Crystal record: RbPbInP2 (P-4m2)

This crystal was derived from RbCaInP2 (P-4m2; itself a randomly generated crystal) by replacing Ca by Pb.

PBEsol: plane-wave DFT (VASP), gave the structure
PET-MAD-S 1.6: machine-learned potential, relaxed for itself
PBE+D3: plane-wave DFT (Quantum ESPRESSO), relaxed for itself

Computing times, on virtual CPUs of a shared server
Method | k-points | One run
PBEsol (VASP) | 8×8×5 | not given
PBE+D3 (Quantum ESPRESSO) | 8×8×5 | 3.5 min on 2 CPUs
r2SCAN (GPAW) | 8×8×5 | not given
PET-MAD-S 1.6 | n/a | under 1 s on 1 CPU
One run is the wall time to compute the 5-atom cell from scratch, at fixed geometry with those k-points, plus any analysis of its bands, orbitals and charges, which differs between methods.

A machine-learned potential finds that this structure, once disturbed, distorts and gains at least 46 meV per atom. The density of states is a broadened average over interpolated bands, and can be 20% or more from the value at the Fermi level itself. The formation energy's elemental references include orthorhombic P.

The crystal is tetragonal, P-4m2 (No. 115), with a = 4.877 Å, c = 7.543 Å. Its sites are P 2g (1/2, 0, 0.172); Pb 1b (1/2, 1/2, 0); Rb 1d (0, 0, 1/2); In 1a (0, 0, 0).

At 0 K, PET-MAD-S 1.6 finds it unstable against strain.

Formation energy (eV/atom): PBEsol gives −0.043, PET-MAD-S 1.6 gives −0.159, PBE+D3 gives −0.076
Volume per atom (Å³): PBEsol gives 35.89, PET-MAD-S 1.6 gives 36.61, PBE+D3 gives 36.62
Density of states at E_F (states/eV per atom): PBEsol gives 0.33, PBE+D3 gives 0.34

It has no band gap in PBEsol.